Relaxed structures from a DFT study of these cases:
- a single Rh adatom on bare Si(100), with buckled dimers (p(2×2))
- a 2-atom Rh cluster on bare Si(100), with buckled dimers (p(2×2))
- a 3-atom Rh cluster on bare Si(100), with buckled dimers (p(2×2))

They can include metastable forms and reference structures, such as a clean host or a free molecule. Learned potentials proposed many of the starting structures, and made any amorphous part.

A slab (H16Rh3Si56, net moment 1 μB), relaxed in rev-vdW-DF2 with the first 32 atoms held:
75
Lattice="10.8715 0 0 0 10.8715 0 0 0 27.7" pbc="T T F"
H 0.814 0.798 2.007
H 6.227 0.815 2
H 1.92 1.904 2.007
H 7.338 1.927 2
H 3.515 3.532 2.007
H 8.969 3.509 2
H 4.622 4.638 2.007
H 10.08 4.621 2
H 6.25 6.233 2.007
H 0.791 6.251 2
H 7.356 7.34 2.007
H 1.903 7.362 2
H 3.533 8.945 2
H 8.951 8.968 2.007
H 4.644 10.056 2
H 10.057 10.074 2.007
Si 0 0 2.928
Si 5.436 0 2.928
Si 2.718 2.718 2.928
Si 8.154 2.718 2.928
Si 0 5.436 2.928
Si 5.436 5.436 2.928
Si 2.718 8.154 2.928
Si 8.154 8.154 2.928
Si 4.077 1.359 4.287
Si 9.513 1.359 4.287
Si 1.359 4.077 4.287
Si 6.795 4.077 4.287
Si 4.077 6.795 4.287
Si 9.513 6.795 4.287
Si 1.359 9.513 4.287
Si 6.795 9.513 4.287
Si 5.482 2.719 5.64
Si 2.73 5.398 5.648
Si 0.009 8.142 5.643
Si 5.411 8.184 5.635
Si 2.689 10.853 5.624
Si 8.142 0.016 5.679
Si 10.853 2.757 5.679
Si 8.175 5.424 5.688
Si 1.376 1.374 6.964
Si 4.106 4.05 6.997
Si 1.303 6.692 6.99
Si 6.787 6.841 6.963
Si 3.996 9.472 7.004
Si 9.566 9.548 6.99
Si 6.791 1.381 7.107
Si 9.517 4.076 7.154
Si 4.858 0.525 8.197
Si 3.171 2.251 8.188
Si 5.421 5.498 8.314
Si 8.102 8.259 8.3
Si 0.07 0.031 8.36
Si 2.573 8.019 8.387
Si 0.01 5.468 8.547
Si 8.178 2.699 8.562
Rh 4.314 9.249 9.48
Si 6.696 9.716 9.623
Si 6.8 4.237 9.767
Si 4.039 6.712 9.803
Si 9.602 7.098 9.802
Si 1.272 9.42 9.778
Si 9.609 1.285 9.896
Si 1.228 4.352 10.316
Si 2.979 0.127 10.487
Rh 2.873 2.409 10.48
Si 7.521 6.36 10.536
Rh 5.242 0.736 10.626
Si 5.056 3.076 10.889
Si 0.539 2.309 11.047
Si 8.84 10.187 11.021
Si 5.836 7.956 11.148
Si 3.276 4.974 11.308
Si 10.59 8.567 11.406
Si 6.686 10.166 11.996
